Relaxed structures: TiMo5Ge2

In TiMo5Ge2 at 12 GPa, every Mo atom was replaced by V, Cr, Mn or W. Each began in the structure of TiMo5Ge2, and the atoms and the lattice relaxed at 12 GPa within its symmetry.

TiV5Ge2 (P-4m2), at 12 GPa, relaxed in r2SCAN (VASP):
{"group": "P-4m2", "cell": {"a": 4.727, "c": 4.631}, "sites": [["Ge", "2g", 0, 0.5, 0.2533], ["Ti", "1a", 0, 0, 0], ["V", "1d", 0, 0, 0.5], ["V", "4k", 0.2571, 0.5, 0.7489]]}

TiV5Ge2 (P-4m2), at 12 GPa, relaxed in PBEsol (VASP):
{"group": "P-4m2", "cell": {"a": 4.697, "c": 4.588}, "sites": [["Ge", "2g", 0, 0.5, 0.2535], ["Ti", "1a", 0, 0, 0], ["V", "1d", 0, 0, 0.5], ["V", "4k", 0.2589, 0.5, 0.7492]]}

TiCr5Ge2 (P-4m2), at 12 GPa, relaxed in r2SCAN (VASP):
{"group": "P-4m2", "cell": {"a": 4.548, "c": 4.525}, "sites": [["Cr", "1d", 0, 0, 0.5], ["Cr", "4k", 0.2557, 0.5, 0.7505], ["Ge", "2g", 0, 0.5, 0.256], ["Ti", "1a", 0, 0, 0]]}

TiCr5Ge2 (P-4m2), at 12 GPa, relaxed in PBEsol (VASP):
{"group": "P-4m2", "cell": {"a": 4.532, "c": 4.498}, "sites": [["Cr", "1d", 0, 0, 0.5], ["Cr", "4k", 0.2543, 0.5, 0.7502], ["Ge", "2g", 0, 0.5, 0.2552], ["Ti", "1a", 0, 0, 0]]}

TiMn5Ge2 (P-4m2), at 12 GPa, spin-polarized, relaxed in r2SCAN (VASP) (doubtful):
{"group": "P-4m2", "cell": {"a": 4.597, "c": 4.473}, "sites": [["Ge", "2g", 0, 0.5, 0.2715], ["Mn", "1d", 0, 0, 0.5], ["Mn", "4k", 0.2539, 0.5, 0.7664], ["Ti", "1a", 0, 0, 0]]}

TiMn5Ge2 (P-4m2), at 12 GPa, spin-polarized, relaxed in PBEsol (VASP):
{"group": "P-4m2", "cell": {"a": 4.473, "c": 4.436}, "sites": [["Ge", "2g", 0, 0.5, 0.2697], ["Mn", "1d", 0, 0, 0.5], ["Mn", "4k", 0.2551, 0.5, 0.7598], ["Ti", "1a", 0, 0, 0]]}

TiW5Ge2 (P-4m2), at 12 GPa, relaxed in r2SCAN (VASP):
{"group": "P-4m2", "cell": {"a": 4.925, "c": 4.829}, "sites": [["Ge", "2g", 0, 0.5, 0.2414], ["Ti", "1a", 0, 0, 0], ["W", "1d", 0, 0, 0.5], ["W", "4k", 0.2505, 0.5, 0.7467]]}

TiW5Ge2 (P-4m2), at 12 GPa, relaxed in PBEsol (VASP):
{"group": "P-4m2", "cell": {"a": 4.904, "c": 4.806}, "sites": [["Ge", "2g", 0, 0.5, 0.2411], ["Ti", "1a", 0, 0, 0], ["W", "1d", 0, 0, 0.5], ["W", "4k", 0.2504, 0.5, 0.7465]]}
